Relaxed structures from a DFT study of these cases:
- As in place of one Co atom 0.7 Å below the Si-terminated CoSi2(111) surface
- As in place of one Co atom 3.8 Å below the Si-terminated CoSi2(111) surface

They can include metastable forms, forms that only their symmetry keeps from distorting, and reference structures, such as a clean host or a free molecule. Many lattices were held, and may come from another functional. Learned potentials proposed many of the starting structures, and made any amorphous part.

A slab (1 As, 15 Co and 32 Si atoms), relaxed in rev-vdW-DF2 with the first 12 atoms held:
48
Lattice="7.5604 0 0 -3.7802 6.5475 0 0 0 24.3" pbc="T T F"
Si 0 2.183 5.5
Si 3.78 2.183 5.5
Si -1.89 5.456 5.5
Si 1.89 5.456 5.5
Co 1.89 1.091 6.272
Co 5.67 1.091 6.272
Co 0 4.365 6.272
Co 3.78 4.365 6.272
Si 0 0 7.043
Si 3.78 0 7.043
Si -1.89 3.274 7.043
Si 1.89 3.274 7.043
Si 1.89 1.093 8.561
Si 5.671 1.091 8.562
Si 0.001 4.364 8.561
Si 3.779 4.364 8.561
Co -1.89 3.278 9.362
Co 1.89 3.274 9.382
Co -3.776 6.545 9.362
Co -0.004 6.545 9.362
Si -0.005 2.18 10.13
Si 3.785 2.18 10.13
Si -1.89 5.456 10.125
Si 1.89 5.462 10.13
Si 3.784 0.002 11.664
Si 7.558 0.002 11.664
Si 1.89 3.274 11.692
Si 5.671 3.27 11.664
Co -0.01 2.176 12.445
Co 3.791 2.176 12.445
Co 1.89 5.468 12.445
Co -1.89 5.456 12.455
Si 1.891 1.1 13.198
Si 0.008 4.361 13.198
Si 3.773 4.361 13.198
Si 5.671 1.091 13.272
Si -0.009 2.177 14.736
Si 3.79 2.177 14.736
Si 1.89 5.467 14.736
Si -1.89 5.456 14.773
Co 1.89 1.085 15.518
Co -0.005 4.368 15.518
Co 3.786 4.368 15.518
Si 3.824 0.025 16.225
Si 7.516 0.025 16.224
Si 5.671 3.222 16.223
Si 1.891 3.274 16.166
As 5.671 1.091 17.515

A slab (1 As, 15 Co and 32 Si atoms), relaxed in rev-vdW-DF2 with the first 12 atoms held:
48
Lattice="7.5604 0 0 -3.7802 6.5475 0 0 0 24.3" pbc="T T F"
Si 0 2.183 5.5
Si 3.78 2.183 5.5
Si -1.89 5.456 5.5
Si 1.89 5.456 5.5
Co 1.89 1.091 6.272
Co 5.67 1.091 6.272
Co 0 4.365 6.272
Co 3.78 4.365 6.272
Si 0 0 7.043
Si 3.78 0 7.043
Si -1.89 3.274 7.043
Si 1.89 3.274 7.043
Si 5.67 1.105 8.54
Si -0.012 4.358 8.54
Si 3.792 4.358 8.54
Si 1.89 1.091 8.559
Co -1.89 3.274 9.387
Co 1.89 3.281 9.402
Co 0.006 6.544 9.402
Co 3.774 6.544 9.402
Si 1.89 5.456 9.987
Si -0.022 2.195 10.177
Si 3.801 2.195 10.177
Si -1.89 5.432 10.177
Si 0.165 0.095 11.658
Si 3.615 0.095 11.658
Si 1.89 3.083 11.658
Si -1.891 3.274 11.677
Co -0.001 2.183 12.557
Co 3.78 2.183 12.557
Co -1.89 5.456 12.557
As 1.89 5.456 12.623
Si 1.89 1.091 13.438
Si 5.67 1.304 13.476
Si -0.185 4.259 13.476
Si 3.964 4.259 13.476
Si 0.022 2.17 14.956
Si 3.756 2.17 14.956
Si -1.891 5.484 14.956
Si 1.888 5.457 15.289
Co 1.889 1.092 15.734
Co 5.669 1.104 15.72
Co -0.012 4.36 15.72
Co 3.79 4.36 15.72
Si 5.669 3.275 16.432
Si 0.029 0.019 16.452
Si 3.748 0.019 16.452
Si 1.889 3.239 16.452
